Relaxed surfaces of CsY21Ni14Si14Cl14 (P-3)

Miller indices refer to the conventional cell with roughly a = 10.5 Å, c = 16.0 Å. A slab's termination, or an adsorbate's site, needn't be the most stable one. Unless it was free, the lattice is the bulk crystal's, which may come from another functional.

A (12-31) slab (56 Cl, 4 Cs, 56 Ni, 56 Si and 84 Y atoms), relaxed in r2SCAN+rVV10 with the first 113 atoms held:
256
Lattice="19.3452 0 0 -5.0669 23.865 0 0 0 31.0499" pbc="T T F"
Cl 5.094 1.582 12.728
Cl 7.122 5.028 12.72
Cl 9.136 8.394 12.719
Cl 11.212 11.82 12.734
Cl 15.284 18.625 12.735
Cl -2.02 22.042 12.721
Cl 13.236 15.229 12.762
Y 6.144 17.159 13.048
Y 15.287 0.101 13.063
Si 9.234 1.424 13.128
Y 17.335 3.527 13.063
Si 11.286 4.821 13.136
Y 0.022 6.923 13.065
Si 13.31 8.236 13.129
Y 2.016 10.368 13.071
Si 15.36 11.636 13.123
Y 4.112 13.754 13.066
Si -1.937 15.057 13.124
Si 0.093 18.463 13.129
Y 8.182 20.567 13.05
Si 2.127 21.876 13.135
Y 12.121 2.004 13.843
Y 14.159 5.418 13.845
Y 16.196 8.825 13.841
Y -1.106 12.236 13.842
Y 0.938 15.646 13.843
Y 2.975 19.053 13.839
Y 5.013 22.467 13.841
Si 15.007 2.595 14.549
Si 5.848 19.65 14.548
Y 6.913 0.506 14.621
Y 8.952 3.904 14.634
Si 17.041 6.008 14.555
Y 10.99 7.312 14.636
Si -0.274 9.414 14.56
Y 13.022 10.717 14.618
Si 1.774 12.836 14.561
Y 15.118 14.104 14.613
Si 3.824 16.235 14.555
Y -2.233 17.549 14.619
Y -0.201 20.944 14.621
Si 7.9 23.048 14.556
Cl 1.85 5.847 14.949
Cl 3.898 9.242 14.922
Cl 5.922 12.651 14.95
Cl -0.191 2.43 14.963
Cl 7.998 16.077 14.965
Cl 10.012 19.444 14.964
Cl 12.04 22.889 14.956
Ni 9.674 1.16 15.364
Ni 11.713 4.567 15.371
Ni 13.753 7.975 15.367
Ni 15.789 11.387 15.366
Ni -1.517 14.795 15.368
Ni 0.524 18.201 15.365
Ni 2.564 21.615 15.368
Cs 11.423 16.314 15.525
Ni 14.159 0.788 15.683
Ni 16.199 4.196 15.679
Ni -1.107 7.603 15.686
Ni 0.936 11.013 15.682
Ni 2.976 14.428 15.684
Ni 5.017 17.833 15.682
Ni 7.056 21.241 15.683
Cl 6.717 2.917 16.101
Cl 8.758 6.334 16.087
Cl 10.805 9.739 16.094
Cl 12.834 13.185 16.086
Cl 14.847 16.551 16.085
Cl -2.422 19.977 16.1
Cl -0.398 23.386 16.128
Y 16.923 1.451 16.414
Y -0.385 4.859 16.416
Y 1.654 8.258 16.429
Y 3.702 11.684 16.429
Y 5.733 15.08 16.43
Y 7.728 18.525 16.437
Y 9.823 21.911 16.431
Si 10.871 2.755 16.495
Si 12.905 6.169 16.501
Si 14.945 9.581 16.494
Si -2.348 12.978 16.502
Si -0.324 16.393 16.495
Si 1.727 19.793 16.489
Si 3.774 23.214 16.49
Y 13.753 3.346 17.204
Y 15.791 6.759 17.207
Y -1.513 10.161 17.209
Y 0.525 13.575 17.211
Y 2.563 16.982 17.207
Y 4.606 20.393 17.208
Y 6.649 23.803 17.209
Si 14.602 0.527 17.921
Si 16.626 3.943 17.914
Si -0.667 7.34 17.922
Si 1.373 10.752 17.915
Si 3.407 14.165 17.921
Si 5.438 17.571 17.926
Si 7.485 20.993 17.927
Y 8.545 1.841 17.985
Y 10.577 5.236 17.987
Y 12.625 8.663 17.987
Y 14.663 12.061 18
Y -2.644 15.469 18.002
Y -0.612 18.874 17.984
Y 1.484 22.261 17.979
Cl 18.776 0.369 18.331
Cl 1.445 3.736 18.33
Cl 3.473 7.181 18.321
Cl 5.521 10.587 18.329
Cl 7.562 14.004 18.315
Cl 9.609 17.4 18.288
Cl 11.633 20.808 18.316
Cl 0.493 6.64 8.4
Cl 4.549 13.469 8.393
Cl 6.568 16.905 8.365
Cl 8.632 20.32 8.37
Cl 17.913 3.114 8.48
Cl 2.585 10.025 8.459
Cl 10.849 23.66 8.475
Cs 19.322 -0.002 8.827
Ni 8.421 1.892 8.849
Ni 10.482 5.304 8.849
Ni 12.515 8.726 8.847
Ni 14.545 12.138 8.852
Ni -2.769 15.549 8.855
Ni -0.779 18.987 8.864
Ni 1.26 22.385 8.862
Si 7.631 0.048 9.737
Si 9.685 3.454 9.73
Si 11.735 6.88 9.734
Si 13.77 10.288 9.739
Si 15.791 13.704 9.749
Si -1.508 17.113 9.737
Si 0.508 20.526 9.743
Y 0.535 8.937 9.833
Y 2.57 12.35 9.833
Y 4.622 15.751 9.827
Y 6.664 19.164 9.824
Y 15.747 2.153 9.875
Y 17.862 5.529 9.859
Y 8.698 22.563 9.854
Y 10.439 0.683 10.542
Y 12.49 4.102 10.547
Y 14.535 7.519 10.545
Y 16.57 10.926 10.54
Y -0.74 14.336 10.539
Y 1.301 17.744 10.544
Y 3.333 21.144 10.549
Si 13.377 1.242 11.135
Si 15.431 4.67 11.135
Si 17.474 8.065 11.135
Si 0.148 11.485 11.126
Si 2.198 14.891 11.138
Si 4.233 18.301 11.132
Si 6.277 21.704 11.132
Y 7.388 2.508 11.277
Y 9.478 5.904 11.271
Y 11.48 9.353 11.277
Y 13.502 12.745 11.287
Y 15.553 16.171 11.289
Y -1.765 19.565 11.307
Y 0.281 22.984 11.308
Cl 17.594 1.048 11.603
Cl 0.278 4.457 11.624
Cl 2.338 7.885 11.63
Cl 4.351 11.259 11.629
Cl 6.377 14.704 11.615
Cl 8.424 18.112 11.615
Cl 10.476 21.515 11.618
Ni 10.092 3.221 11.955
Ni 12.13 6.631 11.958
Ni 14.173 10.036 11.956
Ni 16.208 13.452 11.961
Ni -1.091 16.86 11.954
Ni 0.942 20.27 11.958
Ni 2.989 23.675 11.956
Ni 14.551 2.868 12.288
Ni 16.59 6.28 12.291
Ni -0.714 9.686 12.289
Ni 1.325 13.096 12.29
Ni 3.363 16.509 12.291
Ni 5.404 19.915 12.287
Ni 7.442 23.322 12.292
Cs 5.741 8.149 12.403
Cs 2.834 0.621 18.67
Ni 11.325 2.479 18.757
Ni 13.367 5.892 18.758
Ni 15.408 9.305 18.756
Ni -1.9 12.714 18.762
Ni 0.139 16.121 18.757
Ni 2.176 19.531 18.758
Ni 4.215 22.938 18.759
Ni 15.785 2.131 19.094
Ni 17.825 5.54 19.095
Ni 0.515 8.952 19.09
Ni 2.556 12.359 19.085
Ni 4.594 15.766 19.091
Ni 6.639 19.175 19.089
Ni 8.675 22.591 19.096
Cl 6.233 0.873 19.417
Cl 8.309 4.278 19.432
Cl 10.361 7.689 19.431
Cl 12.4 11.11 19.437
Cl 14.424 14.519 19.429
Cl -2.878 17.927 19.429
Cl -0.851 21.369 19.416
Y 18.435 2.862 19.778
Y 1.185 6.258 19.772
Y 3.235 9.644 19.753
Y 5.271 13.046 19.754
Y 7.293 16.451 19.76
Y 9.343 19.883 19.764
Y 11.365 23.277 19.774
Si 10.448 0.69 19.91
Si 12.492 4.097 19.907
Si 14.536 7.511 19.907
Si 16.574 10.921 19.912
Si -0.735 14.332 19.914
Si 1.3 17.739 19.91
Si 3.355 21.138 19.921
Y 13.382 1.249 20.506
Y 15.42 4.665 20.506
Y 17.47 8.077 20.506
Y 0.165 11.483 20.502
Y 2.2 14.885 20.507
Y 4.241 18.289 20.511
Y 6.279 21.7 20.512
Y 10.059 3.236 21.22
Y 12.101 6.648 21.217
Y 14.145 10.058 21.224
Y 16.183 13.47 21.225
Y -1.126 16.882 21.221
Y 0.928 20.278 21.217
Y 2.968 23.685 21.218
Si 16.181 1.885 21.319
Si -1.114 5.31 21.32
Si 0.931 8.717 21.306
Si 2.971 12.113 21.296
Si 5.004 15.515 21.305
Si 7.055 18.921 21.3
Si 9.077 22.341 21.314
Ni 15.402 0.037 22.204
Ni 17.438 3.458 22.202
Ni 0.147 6.873 22.201
Ni 2.189 10.275 22.197
Ni 4.226 13.669 22.196
Ni 6.265 17.077 22.195
Ni 8.302 20.487 22.198
Cl -1.056 19.165 22.648
Cl 0.91 22.602 22.581
Cl 8.084 2.092 22.651
Cl 10.17 5.486 22.684
Cl 12.213 8.897 22.686
Cl 14.242 12.316 22.68
Cl -3.07 15.731 22.677

A (3-1-21) slab (56 Cl, 4 Cs, 56 Ni, 56 Si and 84 Y atoms), relaxed in r2SCAN+rVV10 with the first 79 atoms held:
256
Lattice="19.3452 0 0 5.0669 23.865 0 0 0 29.8726" pbc="T T F"
Si 8.071 2.518 13.105
Si 6.021 5.918 13.092
Si 3.994 9.331 13.106
Si 21.3 12.743 13.099
Si 19.252 16.148 13.101
Si 17.21 19.547 13.103
Si 15.162 22.968 13.105
Cs 16.49 0.606 13.253
Si 3.538 2.109 13.402
Si 1.491 5.531 13.403
Si 18.794 8.929 13.405
Si 16.746 12.335 13.407
Si 14.706 15.747 13.401
Si 12.679 19.159 13.415
Si 10.63 22.559 13.402
Y 18.093 6.204 14.148
Y 16.062 9.6 14.15
Y 14.011 13.024 14.149
Y 7.902 23.236 14.147
Ni 8.854 0.672 14.219
Y 0.839 2.817 14.166
Ni 6.819 4.081 14.218
Ni 4.78 7.489 14.219
Ni 2.736 10.896 14.217
Ni 20.044 14.306 14.213
Y 11.975 16.425 14.163
Ni 18.004 17.713 14.22
Y 9.935 19.831 14.164
Ni 15.967 21.126 14.217
Cl 0.166 0.129 14.909
Y 6.001 1.272 14.934
Cl 11.814 2.429 14.942
Cl 17.497 3.495 14.908
Y 3.961 4.685 14.936
Cl 15.453 6.94 14.931
Y 1.922 8.097 14.938
Y 19.229 11.505 14.934
Cl 5.684 12.66 14.945
Cl 11.382 13.745 14.931
Y 17.184 14.914 14.934
Cl 9.341 17.162 14.917
Y 15.15 18.321 14.938
Cl 20.953 19.49 14.941
Cl 7.305 20.575 14.928
Y 13.105 21.73 14.939
Cl 18.937 22.905 14.922
Cl 9.77 5.875 14.965
Cl 7.756 9.241 14.964
Cl 13.398 10.33 14.951
Cl 3.648 16.072 14.955
Ni 3.143 1.881 15.654
Y 9.174 3.165 15.724
Ni 20.449 5.289 15.655
Y 7.083 6.553 15.707
Ni 18.413 8.697 15.654
Y 5.087 9.999 15.726
Ni 16.368 12.109 15.655
Y 3.055 13.403 15.708
Ni 14.33 15.522 15.653
Y 20.36 16.81 15.71
Ni 12.291 18.928 15.659
Y 18.324 20.21 15.724
Ni 10.253 22.338 15.656
Y 16.273 23.635 15.723
Si 8.474 0.44 16.467
Si 6.431 3.839 16.469
Si 4.384 7.261 16.47
Si 2.359 10.675 16.47
Si 19.655 14.075 16.458
Si 17.628 17.488 16.472
Si 15.588 20.9 16.465
Cs 10.778 8.763 16.619
Si 3.928 0.039 16.767
Si 1.901 3.452 16.781
Si 19.197 6.851 16.768
Si 17.172 10.266 16.768
Si 15.125 13.688 16.769
Si 13.082 17.086 16.771
Si 11.035 20.492 16.773
Cl 12.746 2.979 8.205
Cl 10.72 6.415 8.233
Cl 8.651 9.835 8.202
Cl 21.872 20.015 8.175
Cl 6.721 13.344 8.408
Cl 4.732 16.662 8.408
Cl 19.944 23.499 8.39
Ni 4.187 2.51 9.07
Ni 2.14 5.915 9.072
Ni 19.448 9.325 9.073
Ni 17.421 12.73 9.074
Ni 15.39 16.14 9.07
Ni 13.362 19.569 9.074
Ni 11.304 22.975 9.068
Y 12.447 0.493 9.217
Y 4.204 14.09 9.224
Y 19.549 20.955 9.215
Y 10.445 3.93 9.25
Y 8.405 7.35 9.252
Y 6.341 10.742 9.263
Y 21.601 17.555 9.258
Si 9.737 1.198 9.839
Si 7.708 4.613 9.832
Si 5.668 8.019 9.838
Si 3.609 11.401 9.811
Si 20.897 14.833 9.809
Si 18.882 18.241 9.842
Si 16.828 21.641 9.791
Si 5.168 0.782 10.025
Si 3.105 4.176 10.026
Si 20.42 7.593 10.027
Si 18.381 10.995 10.034
Si 16.354 14.404 10.028
Cs 7.794 16.238 10.002
Si 14.325 17.82 10.017
Si 12.278 21.245 10.019
Y 2.463 1.46 10.844
Ni 8.391 2.71 10.803
Y 19.751 4.887 10.847
Ni 6.359 6.118 10.801
Y 17.706 8.28 10.847
Ni 4.309 9.516 10.808
Y 15.669 11.689 10.847
Ni 21.594 12.918 10.8
Y 13.656 15.101 10.836
Ni 19.566 16.339 10.807
Y 11.653 18.546 10.849
Ni 17.526 19.75 10.8
Y 9.567 21.94 10.835
Ni 15.491 23.155 10.799
Y 5.581 3.345 11.526
Cl 17.078 5.567 11.54
Y 3.541 6.748 11.526
Cl 15.038 9 11.542
Y 20.846 10.155 11.534
Cl 12.994 12.421 11.531
Y 18.805 13.56 11.536
Cl 10.92 15.834 11.466
Y 16.769 16.972 11.537
Cl 8.915 19.186 11.463
Y 14.729 20.387 11.536
Cl 6.874 22.634 11.523
Y 12.689 23.801 11.539
Cl 19.092 2.158 11.556
Cl 13.481 1.108 11.691
Cl 11.444 4.529 11.701
Cl 9.408 7.948 11.713
Cl 7.359 11.36 11.705
Cl 5.298 14.746 11.687
Cl 22.633 18.161 11.695
Cl 20.581 21.579 11.688
Ni 4.783 0.544 12.248
Ni 20.042 7.365 12.25
Ni 13.923 17.589 12.245
Ni 11.883 20.998 12.246
Ni 2.734 3.952 12.25
Ni 18 10.77 12.254
Ni 15.966 14.181 12.252
Y 10.795 1.841 12.403
Y 8.766 5.246 12.394
Y 6.727 8.653 12.396
Y 4.676 12.043 12.393
Y 21.969 15.471 12.39
Y 19.949 18.87 12.4
Y 17.855 22.256 12.372
Y 1.216 0.726 17.473
Y 18.519 4.132 17.474
Y 16.488 7.538 17.461
Y 14.488 10.984 17.483
Y 12.403 14.377 17.464
Y 10.376 17.771 17.466
Y 8.324 21.198 17.464
Ni 7.252 2.02 17.619
Ni 5.209 5.43 17.619
Ni 3.162 8.84 17.621
Ni 20.476 12.251 17.62
Ni 18.437 15.661 17.621
Ni 16.396 19.07 17.616
Ni 14.362 22.481 17.613
Cl 17.871 1.426 18.176
Cl 15.832 4.842 18.179
Cl 13.786 8.256 18.183
Cl 11.75 11.66 18.186
Cl 9.701 15.077 18.187
Cl 7.689 18.488 18.206
Cl 5.632 21.873 18.186
Cl 12.261 0.393 18.342
Y 4.361 2.608 18.294
Cl 10.214 3.821 18.349
Y 2.316 6.013 18.295
Cl 8.194 7.222 18.343
Y 19.622 9.419 18.292
Y 17.583 12.835 18.295
Y 15.546 16.251 18.292
Y 13.513 19.662 18.287
Y 11.47 23.069 18.289
Cl 6.141 10.611 18.369
Cl 4.096 14.048 18.422
Cl 21.428 17.42 18.417
Cl 19.373 20.833 18.355
Y 9.608 1.119 18.97
Ni 1.505 3.215 19.038
Y 7.554 4.506 18.975
Ni 18.811 6.621 19.035
Y 5.497 7.93 18.977
Ni 16.772 10.034 19.038
Y 3.464 11.313 18.983
Ni 14.737 13.446 19.039
Y 20.717 14.709 18.97
Ni 12.708 16.861 19.037
Y 18.721 18.164 18.981
Ni 10.671 20.275 19.041
Y 16.716 21.578 18.968
Ni 8.622 23.682 19.036
Cs 5.178 16.985 19.81
Si 16.021 18.859 19.85
Si 13.998 22.266 19.844
Si 6.884 1.798 19.852
Si 4.845 5.21 19.858
Si 2.787 8.606 19.857
Si 20.093 12.007 19.859
Si 18.046 15.441 19.861
Si 2.225 1.333 20.166
Si 19.525 4.735 20.168
Si 17.49 8.144 20.163
Si 15.46 11.565 20.183
Si 13.417 14.974 20.164
Si 11.402 18.384 20.164
Si 9.351 21.813 20.165
Y 16.754 5.392 20.649
Y 10.67 15.639 20.636
Y 6.583 22.461 20.637
Y 18.799 1.979 20.652
Y 14.741 8.819 20.672
Y 12.701 12.24 20.672
Y 8.714 19.103 20.68
Ni 5.621 3.358 20.817
Ni 3.578 6.765 20.821
Ni 20.883 10.169 20.825
Ni 18.842 13.587 20.815
Ni 16.798 17.012 20.821
Ni 14.774 20.423 20.818
Ni 12.74 23.821 20.816
Y 4.822 0.585 21.328
Y 2.773 3.977 21.316
Y 20.072 7.374 21.323
Y 18.041 10.781 21.328
Y 15.999 14.207 21.33
Y 13.981 17.617 21.33
Y 11.95 21.04 21.326
Cl 12.292 9.679 21.427
Cl 14.372 6.296 21.538
Cl 10.298 13.123 21.541
Cl 8.189 16.525 21.452
Cl 6.194 19.855 21.451
Cl 16.424 2.876 21.553
Cl 23.545 23.316 21.555

A (21-30) slab (56 Cl, 4 Cs, 56 Ni, 56 Si and 84 Y atoms), relaxed in r2SCAN+rVV10 with the first 116 atoms held:
256
Lattice="16.2404 0 0 0 27.8102 0 0 0 31.2894" pbc="T T F"
Si 6.154 7.091 12.621
Ni 10.067 7.094 12.613
Cl 13.6 7.106 12.587
Cl 2.666 19.864 12.777
Ni 6.178 19.864 12.777
Si 10.094 19.864 12.777
Y 8.122 4.821 12.942
Y 11.898 4.813 12.942
Y 4.344 4.822 12.95
Si 6.138 17.593 13.109
Ni 10.064 17.595 13.101
Cl 13.581 17.591 13.114
Cl 2.659 2.545 13.271
Ni 6.176 2.558 13.268
Si 10.102 2.55 13.27
Y 4.344 15.318 13.426
Y 8.122 15.325 13.43
Y 11.898 15.329 13.423
Si 6.154 0.292 13.596
Ni 10.067 0.283 13.598
Cl 13.6 0.255 13.6
Cl 2.659 13.06 13.768
Ni 6.176 13.051 13.758
Si 10.102 13.057 13.763
Cs 0 25.824 13.924
Y 4.401 25.824 13.924
Y 8.12 25.824 13.924
Y 11.839 25.824 13.924
Si 6.138 10.781 14.085
Ni 10.064 10.787 14.091
Cl 13.581 10.777 14.081
Cl 2.64 23.582 14.248
Si 10.087 23.545 14.253
Ni 6.173 23.554 14.251
Y 4.342 8.508 14.426
Y 8.118 8.512 14.419
Y 11.897 8.52 14.423
Si 6.138 21.287 14.579
Ni 10.064 21.279 14.581
Cl 13.581 21.292 14.578
Cl 2.659 6.246 14.735
Ni 6.176 6.242 14.748
Si 10.102 6.244 14.74
Y 4.342 19.024 14.907
Y 8.118 19.016 14.907
Y 11.897 19.016 14.899
Si 6.146 3.973 15.071
Ni 10.063 3.973 15.071
Cl 13.574 3.973 15.071
Ni 6.173 16.743 15.236
Si 10.087 16.747 15.228
Cl 2.64 16.732 15.262
Y 4.344 1.712 15.397
Y 8.122 1.705 15.401
Y 11.898 1.709 15.409
Si 6.154 14.468 15.556
Ni 10.067 14.474 15.563
Cl 13.6 14.49 15.586
Cl 2.64 27.225 15.704
Ni 6.173 27.242 15.726
Si 10.087 27.247 15.733
Y 4.342 12.197 15.881
Y 8.118 12.201 15.888
Y 11.897 12.194 15.893
Cl 13.6 24.984 16.028
Si 6.154 24.969 16.062
Ni 10.067 24.972 16.053
Cl 2.666 9.932 16.218
Ni 6.178 9.932 16.218
Si 10.094 9.932 16.218
Y 4.344 22.7 16.391
Y 8.122 22.699 16.382
Y 11.898 22.691 16.382
Si 6.138 7.661 16.55
Ni 10.064 7.663 16.542
Cl 13.581 7.659 16.555
Cl 2.659 20.423 16.711
Ni 6.176 20.436 16.708
Si 10.102 20.428 16.711
Y 4.344 5.385 16.867
Y 8.122 5.393 16.871
Y 11.898 5.397 16.864
Cl 13.6 18.133 17.041
Si 6.154 18.17 17.037
Ni 10.067 18.161 17.038
Cl 2.659 3.128 17.208
Ni 6.176 3.118 17.198
Si 10.102 3.125 17.204
Cs 0 15.892 17.365
Y 4.401 15.892 17.365
Y 8.12 15.892 17.365
Y 11.839 15.892 17.365
Si 6.138 0.848 17.526
Cl 13.581 0.845 17.522
Ni 10.064 0.854 17.532
Ni 6.173 13.622 17.692
Si 10.087 13.613 17.693
Cl 2.64 13.65 17.689
Y 4.342 26.386 17.866
Y 8.118 26.39 17.859
Y 11.897 26.398 17.863
Ni 10.064 11.347 18.022
Si 6.138 11.355 18.019
Cl 13.581 11.36 18.019
Cl 2.659 24.124 18.175
Ni 6.176 24.12 18.188
Si 10.102 24.122 18.18
Y 4.342 9.092 18.348
Y 8.118 9.084 18.348
Y 11.897 9.083 18.339
Si 6.146 21.851 18.512
Ni 10.063 21.851 18.512
Cl 13.574 21.851 18.512
Cl 2.64 6.8 18.702
Ni 6.173 6.811 18.677
Si 10.087 6.814 18.668
Cl 12.666 23.742 7.935
Y 11.174 21.638 8.631
Cl 13.385 6.501 8.787
Si 9.63 19.255 8.84
Si 6.648 16.972 9.124
Ni 7.34 19.147 9.053
Si 10.134 2.061 9.195
Y 8.104 4.144 9.238
Cl 13.324 16.896 9.209
Y 11.875 4.276 9.27
Ni 9.011 17.137 9.305
Ni 6.138 1.916 9.514
Y 8.1 14.442 9.525
Si 6.038 27.498 9.55
Y 4.562 14.783 9.644
Si 10.209 12.448 9.727
Y 11.85 14.728 9.711
Ni 10.011 27.665 9.77
Y 8.117 25.549 9.947
Si 6.206 10.135 10.043
Ni 6.228 12.402 9.984
Cl 2.713 12.873 10.005
Y 11.741 25.222 10.03
Cl 13.561 27.218 10.015
Y 4.447 25.267 10.187
Ni 9.945 10.259 10.277
Cl 13.098 20.791 10.313
Ni 8.904 20.901 10.271
Si 9.623 23.099 10.326
Cl 13.651 10.019 10.428
Cl 2.845 23.136 10.362
Y 4.558 7.85 10.524
Y 8.123 7.964 10.545
Y 11.834 8.004 10.523
Si 6.53 20.707 10.547
Ni 7.196 22.894 10.477
Cs 16.204 7.831 10.655
Si 10.073 5.71 10.806
Y 11.693 18.4 10.77
Ni 6.34 5.688 10.87
Cl 2.7 5.9 10.924
Y 4.649 18.467 10.897
Si 6.134 3.447 11.129
Ni 10.066 3.398 11.125
Cl 13.635 3.41 11.12
Cl 2.822 16.367 11.107
Si 10.008 16.123 11.249
Ni 6.263 16.169 11.279
Y 11.891 1.07 11.379
Y 8.097 1.15 11.382
Y 8.134 18.381 11.352
Y 4.421 1.135 11.506
Ni 10.023 13.842 11.605
Cl 13.597 13.905 11.62
Si 6.201 13.909 11.681
Y 4.344 11.646 11.843
Cl 2.65 26.672 11.777
Ni 6.209 26.687 11.756
Si 10.032 26.677 11.82
Y 8.132 11.593 11.937
Y 11.928 11.587 11.905
Cl 13.506 24.324 12.098
Si 6.251 24.379 12.088
Ni 9.969 24.416 12.135
Cl 2.697 9.34 12.163
Si 10.094 9.344 12.325
Ni 6.179 9.371 12.255
Y 4.453 22.111 12.312
Y 11.755 22.146 12.397
Y 8.129 22.117 12.727
Y 8.112 19.598 18.563
Y 4.485 19.569 18.893
Ni 10.061 4.534 19.034
Si 6.146 4.561 18.964
Y 11.788 19.604 18.977
Cl 13.544 4.565 19.126
Ni 6.272 17.299 19.154
Si 9.989 17.336 19.201
Cl 2.734 17.391 19.192
Y 4.312 2.318 19.384
Y 8.108 2.312 19.353
Y 11.896 2.259 19.446
Si 6.208 15.038 19.47
Ni 10.032 15.029 19.533
Cl 13.59 15.043 19.513
Si 10.04 27.807 19.608
Cl 2.644 0 19.67
Ni 6.217 0.063 19.685
Y 11.82 12.77 19.783
Y 4.349 12.835 19.91
Y 8.143 12.755 19.908
Y 8.106 23.335 19.937
Ni 9.978 25.546 20.01
Si 6.233 25.592 20.04
Cl 2.605 10.495 20.169
Ni 6.175 10.507 20.165
Si 10.106 10.459 20.16
Cl 13.419 25.349 20.182
Cl 13.54 8.005 20.366
Ni 9.9 8.217 20.42
Y 11.592 23.248 20.392
Si 6.167 8.195 20.484
Y 4.548 23.316 20.52
Cs 0.036 6.074 20.635
Y 8.117 5.941 20.744
Si 9.71 21.009 20.743
Y 4.406 5.901 20.766
Y 11.682 6.055 20.765
Ni 9.044 18.821 20.812
Cl 2.59 3.886 20.861
Cl 13.396 18.579 20.927
Ni 6.295 3.646 21.012
Si 6.618 18.616 20.963
Ni 7.337 20.814 21.018
Cl 3.143 20.924 20.977
Y 11.793 16.448 21.102
Si 10.034 3.77 21.246
Cl 13.527 1.032 21.284
Ni 10.013 1.503 21.305
Cl 2.679 14.497 21.274
Y 8.124 16.167 21.342
Y 4.5 16.493 21.259
Ni 6.23 14.05 21.52
Si 6.031 1.457 21.562
Y 11.678 26.932 21.645
Y 4.39 26.987 21.578
Si 10.202 14.217 21.74
Ni 10.103 11.989 21.775
Y 8.141 27.273 21.764
Y 4.365 9.629 22.019
Ni 7.23 24.578 21.984
Y 8.137 9.761 22.051
Si 6.106 11.844 22.095
Cl 2.916 24.82 22.08
Ni 8.901 22.568 22.236
Si 9.593 24.743 22.165
Si 6.61 22.461 22.45
Cl 2.855 7.404 22.503
Y 5.067 20.077 22.659
Cl 3.574 17.974 23.355

A (10-10) slab (28 Cl, 2 Cs, 28 Ni, 28 Si and 42 Y atoms), relaxed in r2SCAN+rVV10 with the first 70 atoms held:
128
Lattice="10.5113 0 0 0 16.2404 0 0 0 34.597" pbc="T T F"
Si 0.755 6.138 12.528
Ni 0.747 10.064 12.528
Cl 0.76 13.581 12.527
Y 9.02 4.342 12.958
Y 9.013 8.118 12.961
Y 9.015 11.897 12.969
Cl 6.738 2.64 13.374
Ni 6.757 6.173 13.394
Si 6.763 10.087 13.401
Si 4.503 6.154 13.837
Ni 4.506 10.067 13.828
Cl 4.514 13.6 13.801
Y 2.25 4.342 14.273
Y 2.251 8.118 14.265
Y 2.243 11.897 14.263
Cl 0 2.666 14.696
Ni 0 6.178 14.696
Si 0 10.094 14.696
Si 8.257 6.138 15.126
Ni 8.261 10.064 15.133
Cl 8.253 13.581 15.122
Y 6.003 4.344 15.571
Y 6.008 8.122 15.565
Y 6.015 11.898 15.57
Cl 3.758 2.659 15.988
Ni 3.752 6.176 16
Si 3.756 10.102 15.993
Si 1.5 6.138 16.433
Ni 1.504 10.064 16.426
Cl 1.498 13.581 16.438
Y 9.752 4.342 16.856
Y 9.758 8.118 16.861
Y 9.764 11.897 16.855
Cl 7.514 2.659 17.304
Ni 7.506 6.176 17.293
Si 7.51 10.102 17.3
Si 5.256 6.146 17.73
Ni 5.256 10.063 17.73
Cl 5.256 13.574 17.73
Y 3.012 4.344 18.163
Y 3.004 8.122 18.161
Y 3.006 11.898 18.153
Cl 0.742 2.64 18.624
Ni 0.75 6.173 18.597
Si 0.753 10.087 18.589
Si 9.004 6.154 19.025
Ni 9.01 10.067 19.032
Cl 9.029 13.6 19.052
Y 6.752 4.344 19.456
Y 6.754 8.122 19.465
Y 6.746 11.898 19.467
Cl 4.496 2.659 19.899
Ni 4.509 6.176 19.897
Si 4.501 10.102 19.898
Si 2.26 6.154 20.329
Ni 2.252 10.067 20.33
Cl 2.224 13.6 20.337
Cs 0 0 20.764
Y 0 4.401 20.764
Y 0 8.12 20.764
Y 0 11.839 20.764
Cl 8.287 2.64 21.192
Ni 8.26 6.173 21.199
Si 8.251 10.087 21.2
Si 6.011 6.138 21.631
Ni 6.002 10.064 21.631
Cl 6.016 13.581 21.63
Y 3.765 4.342 22.061
Y 3.757 8.118 22.064
Y 3.759 11.897 22.072
Si 2.275 9.526 8.337
Ni 2.087 7.285 8.361
Si 10.426 6.641 8.568
Cl 10.421 13.307 8.649
Ni 0.134 8.996 8.735
Y 7.964 8.121 9.122
Y 8.281 4.589 9.183
Y 8.296 11.82 9.256
Si 5.994 10.212 9.438
Ni 5.968 6.273 9.628
Cl 6.376 2.692 9.693
Si 3.713 6.338 9.703
Ni 3.772 9.925 9.888
Y 1.449 4.634 10.228
Y 1.559 11.819 10.237
Cl 3.601 13.654 10.239
Cl 9.89 2.802 10.568
Y 1.56 8.134 10.747
Si 9.783 10.004 10.737
Ni 9.766 6.277 10.765
Ni 7.514 10.053 11.227
Cl 7.521 13.636 11.19
Si 7.536 6.219 11.283
Y 5.231 4.469 11.5
Y 5.224 11.913 11.588
Cs 5.182 0.059 11.726
Y 5.263 8.164 11.69
Cl 2.968 2.774 11.881
Ni 3.051 6.165 12.01
Si 3.028 10.157 12.112
Cl 1.524 2.668 22.481
Ni 1.501 6.199 22.506
Si 1.517 10.052 22.488
Si 9.784 6.178 22.919
Ni 9.754 10.032 22.964
Cl 9.833 13.556 22.968
Y 7.522 8.109 23.381
Y 7.515 11.902 23.446
Y 7.576 4.352 23.457
Si 5.234 10.08 23.734
Cl 5.248 2.645 23.832
Ni 5.262 6.21 23.813
Si 2.964 6.191 24.233
Ni 2.971 9.993 24.339
Cl 2.891 13.498 24.325
Y 0.699 4.356 24.629
Y 0.725 8.15 24.645
Y 0.757 11.676 24.622
Cl 9.205 2.585 24.712
Ni 8.896 6.282 24.994
Si 9.016 10.042 25.188
Cl 6.436 13.627 25.281
Ni 6.754 9.964 25.4
Si 6.707 6.146 25.646
Y 4.475 4.394 25.724
Y 4.587 11.795 25.723
Y 4.568 8.131 25.757
Cl 2.266 3.061 26.448
